Relaxed structures: Ni(111) on NaCl(110) (rock salt structure)

The metal film is strained to fit the substrate, and the learned potential PET-MAD placed it. DFT then relaxed the substrate's upper half and the film's two nearest planes, with the rest of the film rigid.

The substrate's slab alone (20 Cl and 20 Na atoms), relaxed in r2SCAN+rVV10:
40
Lattice="3.9366 5.5672 0 -11.8098 5.5672 0 0 0 27.2547" pbc="T T F"
Cl -9.835 5.567 5.5
Cl -5.898 5.567 5.5
Cl -1.961 5.567 5.5
Cl 1.975 5.567 5.5
Na -5.91 2.788 5.679
Na -1.974 2.788 5.679
Na 1.963 2.788 5.679
Na -5.91 8.355 5.679
Na -11.8 5.569 7.423
Na -7.864 5.569 7.423
Na -3.927 5.569 7.423
Na 0.01 5.57 7.423
Cl -3.937 2.784 7.505
Cl 0 2.784 7.505
Cl -7.873 8.351 7.505
Cl -3.937 8.351 7.505
Na -5.905 2.784 9.481
Na -1.968 2.784 9.481
Na 1.968 2.784 9.481
Cl -9.841 5.567 9.481
Cl -5.905 5.567 9.481
Cl -1.968 5.567 9.481
Cl 1.968 5.567 9.481
Na -5.905 8.351 9.481
Cl -3.937 2.785 11.452
Cl -0.001 2.785 11.452
Na -7.887 5.572 11.539
Na -3.95 5.572 11.539
Na -0.014 5.572 11.539
Na 3.923 5.572 11.539
Cl -7.874 8.352 11.452
Cl -3.937 8.352 11.452
Na -5.911 2.795 13.275
Na -1.974 2.795 13.275
Na 1.963 2.795 13.275
Na -5.91 8.362 13.275
Cl -9.856 5.567 13.451
Cl -5.92 5.567 13.451
Cl -1.983 5.567 13.451
Cl 1.954 5.567 13.451

The strained film alone (64 Ni atoms), relaxed in r2SCAN+rVV10:
64
Lattice="3.9366 5.5672 0 -11.8098 5.5672 0 0 0 27.2547" pbc="T T F"
Ni -1.382 0.732 15.721
Ni -3.105 2.472 15.721
Ni -0.644 3.168 15.721
Ni -7.287 3.516 15.721
Ni 1.816 3.864 15.721
Ni -4.827 4.212 15.721
Ni -2.367 4.908 15.721
Ni -9.01 5.255 15.721
Ni 0.094 5.604 15.721
Ni -6.549 5.951 15.721
Ni -4.089 6.647 15.721
Ni -10.732 6.995 15.721
Ni -1.629 7.343 15.721
Ni -8.271 7.691 15.721
Ni -5.811 8.387 15.721
Ni -7.533 10.127 15.721
Ni -0.339 1.744 17.67
Ni -4.522 2.788 17.67
Ni -2.062 3.484 17.67
Ni 0.399 4.18 17.67
Ni -6.244 4.528 17.67
Ni 2.859 4.876 17.67
Ni -3.784 5.224 17.67
Ni -10.427 5.572 17.67
Ni -1.323 5.92 17.67
Ni -7.966 6.268 17.67
Ni 1.137 6.615 17.67
Ni -5.506 6.963 17.67
Ni -3.046 7.659 17.67
Ni -9.689 8.007 17.67
Ni -7.228 8.703 17.67
Ni -4.768 9.399 17.67
Ni -0.034 0.32 19.629
Ni -1.756 2.06 19.629
Ni 0.704 2.756 19.629
Ni -5.939 3.104 19.629
Ni -3.478 3.8 19.629
Ni -1.018 4.496 19.629
Ni -7.661 4.843 19.629
Ni 1.442 5.191 19.629
Ni -5.201 5.539 19.629
Ni -2.74 6.235 19.629
Ni -9.383 6.583 19.629
Ni -0.28 6.931 19.629
Ni -6.923 7.279 19.629
Ni -4.463 7.975 19.629
Ni -8.645 9.019 19.629
Ni -6.185 9.715 19.629
Ni -3.15 2.408 21.63
Ni -0.69 3.104 21.63
Ni 1.77 3.8 21.63
Ni -4.873 4.148 21.63
Ni -2.412 4.843 21.63
Ni -9.055 5.191 21.63
Ni 0.048 5.539 21.63
Ni -6.595 5.887 21.63
Ni 2.509 6.235 21.63
Ni -4.135 6.583 21.63
Ni -10.777 6.931 21.63
Ni -1.674 7.279 21.63
Ni -8.317 7.627 21.63
Ni -5.857 8.323 21.63
Ni -3.396 9.019 21.63
Ni -7.579 10.063 21.63
